Relaxed structures: Pnma LaGaO3(110) on Cmc21 Si2N2O(100)

1 cell of LaGaO3(110) on 2 of Si2N2O(100), with [001] along [010]; the film is strained by +1.9% and −0.4% in the plane and −0.4% along its normal. The learned potential PET-MAD placed the film on the substrate, for up to three pairs of terminations. DFT then relaxed up to 6 Å on each side of the interface, with the rest of the substrate held and the rest of the film rigid, and the same atoms of each slab alone.

The interface (18 Ga, 18 La, 40 N, 74 O and 40 Si atoms), relaxed in r2SCAN+rVV10:
190
Lattice="0 5.4893 0 -9.6977 0 0 0 0 56" pbc="T T F"
O -9.358 1.614 6.617
O -4.509 1.614 6.617
Si -9.64 1.877 8.086
Si -4.791 1.877 8.086
Si -7.298 3.494 8.645
Si -2.449 3.494 8.645
N -6.482 2.065 8.658
N -1.633 2.065 8.658
N -8.938 3.452 8.682
N -4.09 3.452 8.682
N -6.495 4.841 9.176
N -1.646 4.841 9.176
N -8.952 0.736 9.274
N -4.103 0.736 9.274
Si -7.286 0.851 9.577
Si -2.437 0.851 9.577
Si -9.667 4.72 9.585
Si -4.818 4.72 9.585
O -6.991 1.145 11.149
O -2.143 1.145 11.149
O -9.474 4.321 11.15
O -4.625 4.321 11.15
Si -7.274 0.83 12.719
Si -2.425 0.83 12.719
Si -4.85 4.659 12.719
Si -0.001 4.659 12.719
N -8.948 0.682 13.081
N -4.1 0.682 13.081
N -6.524 4.807 13.081
N -1.675 4.807 13.081
N -6.524 2.062 13.658
N -1.675 2.062 13.658
N -8.948 3.427 13.658
N -4.1 3.427 13.658
Si -4.85 1.915 14.02
Si -0.001 1.915 14.02
Si -7.274 3.575 14.02
Si -2.425 3.575 14.02
O -9.443 1.574 15.588
O -4.594 1.574 15.588
O -7.019 3.915 15.588
O -2.17 3.915 15.588
Si -4.85 1.915 17.156
Si -0.001 1.915 17.156
Si -7.274 3.575 17.156
Si -2.425 3.575 17.156
N -6.524 2.062 17.518
N -1.675 2.062 17.518
N -8.948 3.427 17.518
N -4.1 3.427 17.518
N -8.948 0.682 18.095
N -4.1 0.682 18.095
N -6.524 4.807 18.095
N -1.675 4.807 18.095
Si -7.274 0.83 18.457
Si -2.425 0.83 18.457
Si -4.85 4.659 18.457
Si -0.001 4.659 18.457
O -7.019 1.171 20.025
O -2.17 1.171 20.025
O -9.443 4.319 20.025
O -4.594 4.319 20.025
Si -7.274 0.83 21.593
Si -2.425 0.83 21.593
Si -4.85 4.659 21.593
Si -0.001 4.659 21.593
N -8.948 0.682 21.955
N -4.1 0.682 21.955
N -6.524 4.807 21.955
N -1.675 4.807 21.955
N -6.524 2.062 22.532
N -1.675 2.062 22.532
N -8.948 3.427 22.532
N -4.1 3.427 22.532
Si -4.85 1.915 22.895
Si -0.001 1.915 22.895
Si -7.274 3.575 22.895
Si -2.425 3.575 22.895
O -4.62 1.527 24.444
O -9.421 1.609 24.46
O -7.024 3.866 24.463
O -2.135 3.922 24.484
Si -4.812 1.828 26.019
Si -9.679 1.855 26.049
Si -7.281 3.45 25.992
Si -2.366 3.579 26.072
N -6.494 1.962 26.442
N -1.637 2.037 26.414
N -4.041 3.325 26.375
N -8.921 3.351 26.496
N -8.869 0.579 26.848
N -4.098 0.559 26.9
N -6.468 4.611 26.943
N -1.688 4.826 27.141
Si -7.216 0.624 27.288
Si -4.771 4.538 27.334
Si -9.678 4.656 27.416
Si -2.494 0.932 27.459
O -6.888 0.712 28.896
O -2.747 1.689 28.86
O -4.641 4.146 28.913
O -9.223 4.526 28.965
La -7.141 3.072 29.251
O -9.232 1.979 29.502
Ga -3.515 2.909 30.094
Ga -8.643 0.389 30.225
O -5.19 2.55 30.959
O -7.45 4.406 31.062
La -5.212 0.182 31.154
O -3.065 4.441 31.181
La -0.405 3.004 31.349
O -2.534 1.889 31.439
O -7.641 1.554 31.521
O -0.263 5.414 31.498
Ga -1.991 0.248 32.289
Ga -6.874 3.017 32.449
O -5.806 4.442 33.156
O -3.628 0.548 33.449
La -3.636 2.993 33.394
O -0.89 1.48 33.522
O -8.488 3.369 33.462
La -8.436 0.308 33.557
O -1.552 4.233 33.551
O -6.129 1.759 33.74
Ga -5.214 0.231 34.596
Ga -0.386 3 34.606
O -4.252 4.223 35.428
La -2.072 0.205 35.611
O -8.929 1.771 35.675
O -9.586 4.528 35.74
O -6.851 5.375 35.684
O -1.941 2.63 35.768
La -6.766 2.956 35.819
O -4.55 1.482 35.985
Ga -8.456 0.248 36.831
Ga -3.608 2.993 36.83
O -2.667 4.501 37.677
La -0.447 3.029 37.843
O -7.33 1.456 37.925
O -5.277 3.353 37.889
O -0.367 0.607 37.974
O -7.986 4.213 37.984
La -5.143 0.292 38.053
O -2.967 1.76 38.232
Ga -1.994 0.247 39.065
Ga -6.843 2.993 39.065
O -1.023 4.223 39.897
La -8.541 0.205 40.08
O -5.7 1.771 40.144
O -8.409 2.63 40.237
O -6.357 4.528 40.208
O -3.622 5.375 40.153
La -3.537 2.956 40.288
O -1.321 1.482 40.454
Ga -5.227 0.248 41.299
Ga -0.378 2.993 41.298
O -9.135 4.501 42.146
La -6.916 3.029 42.311
O -6.835 0.607 42.443
O -4.101 1.456 42.394
O -2.048 3.353 42.358
La -1.913 0.292 42.521
O -4.756 4.213 42.453
O -9.435 1.76 42.701
Ga -8.462 0.247 43.534
Ga -3.613 2.993 43.533
O -7.578 4.19 44.318
La -5.242 0.239 44.491
O -2.495 1.747 44.632
O -5.215 2.644 44.639
La -0.379 2.986 44.705
O -3.102 4.513 44.702
O -0.411 5.391 44.663
O -7.782 1.481 44.897
Ga -6.851 3.001 45.682
Ga -2.048 0.261 45.939
O -6.011 4.578 46.403
La -3.805 3.062 46.809
O -8.458 3.367 46.836
La -8.369 0.314 46.88
O -3.743 0.639 46.908
O -0.828 1.463 46.896
O -1.539 4.122 46.944
O -6.17 1.859 47.175
Ga -5.337 0.081 47.886
Ga -0.404 3.008 47.872
O -4.715 3.974 48.717
O -7.02 0.028 48.839
La -6.994 3.144 49.042
O -9.227 2.934 49.402

The strained slab of Pnma LaGaO3(110) alone (18 Ga, 18 La and 54 O atoms), relaxed in r2SCAN+rVV10:
90
Lattice="0 5.4893 0 -9.6977 0 0 0 0 34.56" pbc="T T F"
O -4.462 3.099 6.963
La -6.689 2.859 7.243
O -6.619 0.479 7.508
O -8.935 1.98 7.632
Ga -8.302 0.4 8.467
Ga -3.567 2.979 8.479
O -7.497 4.116 9.142
O -2.431 1.846 9.383
O -0.211 5.339 9.44
La -5.272 0.192 9.46
O -5.183 2.611 9.532
La -0.16 2.925 9.521
O -3.121 4.51 9.459
O -7.638 1.399 9.947
Ga -1.905 0.234 10.41
Ga -6.803 2.984 10.655
O -5.888 4.518 11.434
O -0.86 1.478 11.627
La -3.588 2.995 11.636
O -3.547 0.596 11.682
O -8.447 3.344 11.692
O -1.469 4.243 11.713
La -8.406 0.251 11.858
O -6.079 1.803 12.034
Ga -5.187 0.254 12.818
Ga -0.355 2.99 12.79
O -4.231 4.223 13.645
La -2.051 0.205 13.828
O -8.908 1.77 13.891
O -6.83 5.375 13.9
O -1.92 2.63 13.985
La -6.745 2.956 14.036
O -9.565 4.527 13.956
O -4.529 1.481 14.201
Ga -8.435 0.248 15.047
Ga -3.587 2.992 15.046
O -2.646 4.501 15.893
O -7.309 1.456 16.141
La -0.426 3.028 16.059
O -5.256 3.352 16.105
O -0.346 0.606 16.191
O -7.965 4.213 16.201
La -5.122 0.291 16.269
O -2.946 1.76 16.449
Ga -1.973 0.246 17.281
Ga -6.822 2.993 17.281
O -1.002 4.223 18.113
La -8.52 0.205 18.296
O -5.679 1.77 18.36
O -6.336 4.527 18.425
O -3.601 5.375 18.369
O -8.389 2.63 18.453
La -3.516 2.956 18.504
O -1.3 1.481 18.67
Ga -5.206 0.248 19.516
Ga -0.357 2.992 19.514
O -9.114 4.501 20.362
La -6.895 3.028 20.528
O -4.08 1.456 20.61
O -2.027 3.352 20.574
La -1.892 0.291 20.738
O -6.814 0.606 20.659
O -4.735 4.213 20.669
O -9.414 1.76 20.917
Ga -8.441 0.246 21.75
Ga -3.592 2.993 21.75
O -7.557 4.189 22.534
La -5.221 0.238 22.707
O -2.474 1.746 22.848
O -5.194 2.643 22.855
La -0.358 2.986 22.922
O -3.081 4.512 22.919
O -0.39 5.39 22.879
O -7.761 1.481 23.113
Ga -6.83 3 23.898
Ga -2.027 0.261 24.156
O -5.99 4.578 24.619
La -3.784 3.061 25.026
La -8.348 0.313 25.096
O -3.722 0.638 25.125
O -0.807 1.463 25.113
O -8.437 3.366 25.053
O -1.518 4.122 25.16
O -6.149 1.858 25.392
Ga -5.316 0.081 26.102
Ga -0.383 3.007 26.089
O -4.694 3.973 26.933
O -6.999 0.027 27.055
La -6.973 3.144 27.258
O -9.206 2.933 27.618

The interface (18 Ga, 18 La, 40 N, 74 O and 40 Si atoms), relaxed in r2SCAN+rVV10:
190
Lattice="0 5.4893 0 -9.6977 0 0 0 0 56" pbc="T T F"
O -9.358 1.614 6.743
O -4.509 1.614 6.743
Si -9.64 1.877 8.212
Si -4.791 1.877 8.212
N -6.482 2.065 8.784
N -1.633 2.065 8.784
N -8.938 3.452 8.809
Si -7.298 3.494 8.771
N -4.09 3.452 8.809
Si -2.449 3.494 8.771
N -6.495 4.841 9.302
N -1.646 4.841 9.302
N -8.952 0.736 9.4
N -4.103 0.736 9.4
Si -7.286 0.851 9.703
Si -2.437 0.851 9.703
Si -9.667 4.72 9.711
Si -4.818 4.72 9.711
O -6.991 1.145 11.275
O -2.143 1.145 11.275
O -9.474 4.321 11.276
O -4.625 4.321 11.276
Si -7.274 0.83 12.845
Si -2.425 0.83 12.845
Si -4.85 4.659 12.845
Si -0.001 4.659 12.845
N -8.948 0.682 13.207
N -4.1 0.682 13.207
N -6.524 4.807 13.207
N -1.675 4.807 13.207
N -6.524 2.062 13.784
N -1.675 2.062 13.784
N -8.948 3.427 13.784
N -4.1 3.427 13.784
Si -4.85 1.915 14.146
Si -0.001 1.915 14.146
Si -7.274 3.575 14.146
Si -2.425 3.575 14.146
O -9.443 1.574 15.714
O -4.594 1.574 15.714
O -7.019 3.915 15.714
O -2.17 3.915 15.714
Si -4.85 1.915 17.282
Si -0.001 1.915 17.282
Si -7.274 3.575 17.282
Si -2.425 3.575 17.282
N -6.524 2.062 17.644
N -1.675 2.062 17.644
N -8.948 3.427 17.644
N -4.1 3.427 17.644
N -8.948 0.682 18.221
N -4.1 0.682 18.221
N -6.524 4.807 18.221
N -1.675 4.807 18.221
Si -7.274 0.83 18.583
Si -2.425 0.83 18.583
Si -4.85 4.659 18.583
Si -0.001 4.659 18.583
O -7.019 1.171 20.151
O -2.17 1.171 20.151
O -9.443 4.319 20.151
O -4.594 4.319 20.151
Si -7.274 0.83 21.719
Si -2.425 0.83 21.719
Si -4.85 4.659 21.719
Si -0.001 4.659 21.719
N -8.948 0.682 22.081
N -4.1 0.682 22.081
N -6.524 4.807 22.081
N -1.675 4.807 22.081
N -6.524 2.062 22.658
N -1.675 2.062 22.658
N -8.948 3.427 22.658
N -4.1 3.427 22.658
Si -4.85 1.915 23.02
Si -0.001 1.915 23.02
Si -7.274 3.575 23.02
Si -2.425 3.575 23.02
O -9.448 1.628 24.61
O -4.579 1.638 24.591
O -7.012 3.881 24.581
O -2.162 3.855 24.595
Si -9.658 2.007 26.176
Si -4.781 2.014 26.156
Si -7.131 3.641 26.183
Si -2.402 3.608 26.191
N -8.834 3.488 26.54
N -6.429 2.148 26.617
N -1.584 2.162 26.648
N -4.059 3.535 26.578
N -1.584 4.929 26.918
N -6.404 4.957 26.929
N -8.864 0.78 27.088
N -3.976 0.837 27.08
Si -9.657 4.822 27.056
Si -4.788 4.848 27.493
Si -7.18 0.867 27.553
Si -2.326 0.899 27.603
O -7.011 0.955 29.11
O -4.682 4.835 29.08
O -2.118 0.721 29.158
O -2.614 3.254 29.486
La -4.798 2.296 29.631
O -7.047 3.521 29.58
Ga -3.051 4.849 30.359
Ga -7.915 2.213 30.517
O -9.064 0.872 31.087
O -3.721 0.969 31.349
La -1.472 2.187 31.329
O -4.408 3.754 31.523
La -6.604 4.889 31.475
O -6.39 1.797 31.601
O -8.772 3.48 31.746
O -1.663 4.652 31.651
Ga -9.669 5.011 32.544
Ga -4.827 2.226 32.699
O -0.875 1.01 33.456
La -3.105 4.995 33.633
O -7.988 5.354 33.602
O -3.189 2.563 33.71
O -5.961 3.423 33.746
O -5.217 0.691 33.802
La -8.152 2.277 33.852
O -0.604 3.758 34.016
Ga -1.567 2.234 34.833
Ga -6.421 4.981 34.821
O -2.547 0.722 35.671
O -9.646 1.874 35.927
La -4.727 2.193 35.854
O -7.568 3.758 35.918
O -6.911 1.026 35.982
O -4.858 4.618 36.011
La -0.033 4.944 36.062
O -2.249 3.47 36.227
Ga -8.041 2.236 37.074
Ga -3.192 4.98 37.072
O -4.132 1 37.92
La -6.352 5.016 38.085
O -1.522 5.34 38.132
O -8.511 0.712 38.227
O -6.433 2.594 38.217
O -9.167 3.444 38.168
La -1.657 2.28 38.295
O -3.833 3.748 38.475
Ga -4.806 2.235 39.308
Ga -9.655 4.981 39.307
O -5.777 0.722 40.139
La -7.956 2.193 40.322
O -3.178 1.874 40.395
O -1.1 3.758 40.386
O -0.443 1.026 40.451
O -8.088 4.618 40.48
La -3.262 4.944 40.531
O -5.478 3.47 40.696
Ga -1.572 2.236 41.542
Ga -6.421 4.98 41.541
O -7.362 1 42.388
O -2.698 3.444 42.636
La -9.581 5.016 42.554
O -4.752 5.34 42.6
O -2.043 0.712 42.696
O -9.662 2.594 42.686
La -4.886 2.28 42.764
O -7.062 3.748 42.944
Ga -8.035 2.235 43.776
Ga -3.186 4.981 43.776
O -8.987 0.722 44.647
La -1.463 2.198 44.728
O -6.41 1.88 44.835
O -4.381 3.803 44.795
O -3.622 1.083 44.888
O -1.613 4.601 44.999
La -6.525 4.944 44.985
O -8.746 3.473 45.141
Ga -4.809 2.309 45.945
Ga -9.651 4.922 46.106
O -0.888 0.97 46.851
O -5.185 0.733 47.02
O -3.24 2.8 47.074
O -6.012 3.424 47.07
La -3.086 5.151 47.119
O -7.937 5.259 47.057
La -8.089 2.215 47.187
O -0.527 3.611 47.593
Ga -1.661 2.245 48.013
Ga -6.341 5.213 48.194
O -6.906 1.354 49.043
O -2.645 1.226 49.118
La -4.821 2.303 49.161
O -4.98 4.572 49.268

The strained slab of Pnma LaGaO3(110) alone (18 Ga, 18 La and 54 O atoms), relaxed in r2SCAN+rVV10:
90
Lattice="0 5.4893 0 -9.6977 0 0 0 0 33.6" pbc="T T F"
La -4.804 2.179 6.919
O -4.695 5.393 6.874
O -6.969 3.226 6.97
O -2.737 3.158 7.053
Ga -3.292 4.77 7.924
Ga -7.959 2.235 8.088
O -9.09 0.87 8.512
La -1.519 2.261 8.898
O -3.592 1.047 9.019
O -6.383 1.685 9.033
La -6.518 4.829 8.97
O -4.436 3.739 9.087
O -1.681 4.698 9.051
O -8.722 3.517 9.245
Ga -9.668 5.044 10
Ga -4.802 2.171 10.155
O -0.869 1.012 10.953
La -3.087 5.019 11.131
O -7.999 5.37 11.095
O -5.993 3.393 11.214
O -5.229 0.671 11.292
O -3.206 2.601 11.264
La -8.147 2.271 11.373
O -0.623 3.76 11.459
Ga -1.579 2.252 12.329
Ga -6.425 4.977 12.302
O -2.551 0.734 13.163
La -4.731 2.206 13.346
O -9.65 1.886 13.419
O -7.572 3.771 13.41
O -6.915 1.039 13.474
O -4.862 4.63 13.503
La -0.037 4.957 13.554
O -2.253 3.482 13.72
Ga -8.044 2.248 14.566
Ga -3.196 4.993 14.564
O -4.136 1.012 15.412
La -6.356 5.029 15.577
O -1.526 5.353 15.624
O -8.515 0.724 15.719
O -6.436 2.607 15.709
O -9.171 3.456 15.66
La -1.661 2.292 15.787
O -3.837 3.76 15.967
Ga -4.81 2.247 16.8
Ga -9.658 4.994 16.799
O -5.78 0.734 17.631
La -7.96 2.206 17.814
O -0.446 1.039 17.943
O -3.182 1.886 17.887
O -1.103 3.771 17.878
O -8.091 4.63 17.972
La -3.266 4.957 18.023
O -5.482 3.482 18.188
Ga -1.576 2.248 19.034
Ga -6.425 4.993 19.033
O -7.365 1.012 19.881
La -9.585 5.029 20.046
O -2.702 3.456 20.128
O -4.755 5.353 20.093
O -2.047 0.724 20.188
O -9.666 2.607 20.178
La -4.89 2.292 20.256
O -7.066 3.76 20.436
Ga -8.039 2.247 21.268
Ga -3.19 4.994 21.268
O -8.991 0.734 22.139
La -1.467 2.21 22.22
O -6.413 1.892 22.327
O -4.385 3.815 22.287
O -3.626 1.095 22.38
O -1.617 4.613 22.492
La -6.528 4.956 22.477
O -8.75 3.486 22.633
Ga -4.812 2.321 23.438
Ga -9.655 4.934 23.598
O -0.892 0.982 24.343
O -5.189 0.745 24.512
O -7.941 5.271 24.549
O -3.244 2.812 24.566
O -6.016 3.436 24.562
La -3.09 5.164 24.611
La -8.093 2.228 24.679
O -0.531 3.623 25.085
Ga -1.665 2.257 25.506
Ga -6.345 5.226 25.686
O -6.91 1.366 26.535
O -2.649 1.238 26.61
La -4.824 2.316 26.653
O -4.984 4.584 26.76

The interface (18 Ga, 18 La, 40 N, 74 O and 40 Si atoms), relaxed in r2SCAN+rVV10:
190
Lattice="0 5.4893 0 -9.6977 0 0 0 0 56" pbc="T T F"
O -9.358 1.614 6.733
O -4.509 1.614 6.733
Si -9.64 1.877 8.202
Si -4.791 1.877 8.202
N -6.482 2.065 8.774
N -1.633 2.065 8.774
N -8.938 3.452 8.798
Si -7.298 3.494 8.76
N -4.09 3.452 8.798
Si -2.449 3.494 8.76
N -6.495 4.841 9.292
N -1.646 4.841 9.292
N -8.952 0.736 9.39
N -4.103 0.736 9.39
Si -7.286 0.851 9.692
Si -2.437 0.851 9.692
Si -9.667 4.72 9.701
Si -4.818 4.72 9.701
O -6.991 1.145 11.265
O -2.143 1.145 11.265
O -9.474 4.321 11.266
O -4.625 4.321 11.266
Si -7.274 0.83 12.834
Si -2.425 0.83 12.834
Si -4.85 4.659 12.834
Si -0.001 4.659 12.834
N -8.948 0.682 13.197
N -4.1 0.682 13.197
N -6.524 4.807 13.197
N -1.675 4.807 13.197
N -6.524 2.062 13.773
N -1.675 2.062 13.773
N -8.948 3.427 13.773
N -4.1 3.427 13.773
Si -4.85 1.915 14.136
Si -0.001 1.915 14.136
Si -7.274 3.575 14.136
Si -2.425 3.575 14.136
O -9.443 1.574 15.704
O -4.594 1.574 15.704
O -7.019 3.915 15.704
O -2.17 3.915 15.704
Si -4.85 1.915 17.272
Si -0.001 1.915 17.272
Si -7.274 3.575 17.272
Si -2.425 3.575 17.272
N -6.524 2.062 17.634
N -1.675 2.062 17.634
N -8.948 3.427 17.634
N -4.1 3.427 17.634
N -8.948 0.682 18.211
N -4.1 0.682 18.211
N -6.524 4.807 18.211
N -1.675 4.807 18.211
Si -7.274 0.83 18.573
Si -2.425 0.83 18.573
Si -4.85 4.659 18.573
Si -0.001 4.659 18.573
O -7.019 1.171 20.141
O -2.17 1.171 20.141
O -9.443 4.319 20.141
O -4.594 4.319 20.141
Si -7.274 0.83 21.709
Si -2.425 0.83 21.709
Si -4.85 4.659 21.709
Si -0.001 4.659 21.709
N -8.948 0.682 22.071
N -4.1 0.682 22.071
N -6.524 4.807 22.071
N -1.675 4.807 22.071
N -6.524 2.062 22.648
N -1.675 2.062 22.648
N -8.948 3.427 22.648
N -4.1 3.427 22.648
Si -4.85 1.915 23.01
Si -0.001 1.915 23.01
Si -7.274 3.575 23.01
Si -2.425 3.575 23.01
O -9.425 1.627 24.592
O -4.595 1.648 24.588
O -7.001 3.848 24.578
O -2.177 3.879 24.579
Si -9.646 2.016 26.152
Si -4.777 2.007 26.159
Si -7.116 3.635 26.187
Si -2.402 3.613 26.173
N -8.823 3.493 26.529
N -1.579 2.165 26.586
N -4.053 3.528 26.59
N -6.418 2.145 26.661
N -1.579 4.928 26.9
N -6.391 4.966 26.906
Si -9.653 4.829 27.029
N -8.862 0.788 27.07
N -3.951 0.827 27.063
Si -4.778 4.852 27.492
Si -7.189 0.853 27.57
Si -2.297 0.907 27.56
O -7.098 0.793 29.144
O -1.997 0.841 29.105
O -4.712 4.894 29.083
O -2.586 3.385 29.439
O -6.902 3.315 29.52
La -4.743 2.281 29.593
Ga -1.536 2.233 30.437
Ga -6.386 4.882 30.385
O -0.31 1.087 31.337
O -5.662 0.968 31.415
O -5.093 3.744 31.447
La -2.92 4.879 31.365
La -7.895 2.282 31.484
O -0.803 3.668 31.524
O -3.046 1.788 31.555
O -7.762 4.735 31.678
Ga -9.481 5.028 32.49
Ga -4.636 2.263 32.684
O -3.544 3.617 33.509
La -1.392 2.265 33.648
O -6.317 2.595 33.618
O -1.421 5.349 33.643
O -8.454 0.771 33.688
La -6.263 5.041 33.74
O -8.998 3.515 33.759
O -4.126 0.889 33.931
Ga -7.875 2.259 34.803
Ga -3.041 4.968 34.8
O -2.052 3.481 35.635
La -9.57 4.952 35.818
O -6.729 1.028 35.882
O -7.386 3.785 35.947
O -4.651 4.633 35.891
O -9.439 1.888 35.975
La -4.567 2.214 36.026
O -2.351 0.74 36.192
Ga -1.408 2.25 37.037
Ga -6.257 4.995 37.038
O -0.467 3.759 37.884
La -7.945 2.286 38.05
O -5.131 0.714 38.132
O -3.078 2.61 38.096
O -5.786 3.471 38.191
O -7.865 5.354 38.181
La -2.943 5.039 38.26
O -0.767 1.018 38.439
Ga -4.643 2.251 39.272
Ga -9.492 4.994 39.272
O -8.521 3.481 40.104
La -6.341 4.952 40.287
O -3.5 1.028 40.351
O -6.21 1.888 40.444
O -4.157 3.785 40.415
O -1.422 4.633 40.36
La -1.337 2.214 40.495
O -8.819 0.74 40.661
Ga -7.877 2.25 41.505
Ga -3.028 4.995 41.507
O -6.936 3.759 42.353
La -4.716 2.286 42.518
O -1.901 0.714 42.601
O -9.546 2.61 42.565
O -2.557 3.471 42.66
La -9.412 5.039 42.728
O -4.636 5.354 42.65
O -7.236 1.018 42.908
Ga -1.414 2.251 43.74
Ga -6.263 4.994 43.741
O -5.216 3.58 44.572
O -0.319 1 44.831
O -3.008 1.869 44.838
La -3.047 4.948 44.814
La -7.87 2.224 44.869
O -0.86 3.747 44.9
O -7.92 4.614 44.852
O -5.747 0.856 45.066
Ga -4.644 2.287 45.878
Ga -9.501 4.973 46.088
O -8.377 0.788 46.947
O -3.58 3.534 46.922
La -1.475 2.282 46.981
O -6.271 2.799 46.995
O -1.514 5.247 47.028
O -4.192 0.856 47.107
La -6.221 5.162 47.195
O -9.009 3.435 47.345
Ga -7.797 2.215 48.015
Ga -2.993 5.333 48.205
O -2.434 1.509 48.997
La -4.55 2.388 49.134
O -6.732 1.362 49.187
O -4.327 4.654 49.274

The strained slab of Pnma LaGaO3(110) alone (18 Ga, 18 La and 54 O atoms), relaxed in r2SCAN+rVV10:
90
Lattice="0 5.4893 0 -9.6977 0 0 0 0 33.6" pbc="T T F"
O -4.889 5.366 6.834
La -4.715 2.151 6.908
O -2.54 3.128 6.878
O -6.814 3.062 7.088
Ga -6.245 4.715 7.907
Ga -1.48 2.29 8.054
O -0.282 1.058 8.721
La -3.037 4.851 8.911
O -5.061 3.664 8.979
O -5.733 0.976 9.136
O -3.006 1.71 9.079
La -7.826 2.25 9.068
O -0.882 3.704 9.126
O -7.757 4.742 9.066
Ga -9.467 5.029 9.99
Ga -4.638 2.222 10.19
O -3.524 3.623 11.02
O -8.435 0.788 11.172
La -1.397 2.27 11.21
O -6.27 2.65 11.23
O -1.374 5.381 11.203
O -8.957 3.53 11.253
La -6.246 5.058 11.268
O -4.079 0.902 11.478
Ga -7.853 2.282 12.335
Ga -3.028 4.98 12.329
O -2.047 3.498 13.166
La -9.565 4.97 13.349
O -6.724 1.045 13.413
O -4.646 4.65 13.422
O -9.434 1.905 13.507
O -7.381 3.803 13.478
La -4.561 2.231 13.557
O -2.345 0.757 13.723
Ga -1.403 2.267 14.568
Ga -6.252 5.012 14.569
O -0.462 3.776 15.415
La -7.94 2.303 15.581
O -3.072 2.627 15.627
O -5.126 0.731 15.663
O -5.781 3.488 15.723
O -7.86 5.371 15.712
La -2.938 5.056 15.791
O -0.762 1.035 15.97
Ga -4.638 2.268 16.803
Ga -9.487 5.011 16.803
O -8.516 3.498 17.635
La -6.336 4.97 17.818
O -3.495 1.045 17.882
O -4.152 3.803 17.946
O -1.417 4.65 17.891
O -6.205 1.905 17.975
La -1.332 2.231 18.026
O -8.814 0.757 18.192
Ga -7.871 2.267 19.036
Ga -3.022 5.012 19.038
O -6.931 3.776 19.884
La -4.711 2.303 20.049
O -1.896 0.731 20.132
O -9.541 2.627 20.096
O -2.551 3.488 20.191
O -4.63 5.371 20.181
La -9.406 5.056 20.259
O -7.23 1.035 20.439
Ga -1.409 2.268 21.271
Ga -6.257 5.011 21.272
O -5.211 3.598 22.103
La -3.042 4.965 22.345
O -0.314 1.017 22.362
O -3.003 1.886 22.369
La -7.865 2.241 22.4
O -0.855 3.764 22.431
O -7.915 4.631 22.383
O -5.741 0.873 22.597
Ga -4.639 2.304 23.409
Ga -9.496 4.99 23.619
O -8.372 0.805 24.478
La -1.47 2.299 24.512
O -6.266 2.816 24.526
O -3.575 3.552 24.453
O -4.187 0.873 24.638
O -1.509 5.264 24.559
La -6.216 5.18 24.726
O -9.004 3.452 24.876
Ga -7.792 2.232 25.546
Ga -2.987 5.35 25.736
O -2.429 1.526 26.528
O -6.727 1.379 26.718
La -4.545 2.405 26.665
O -4.322 4.671 26.805
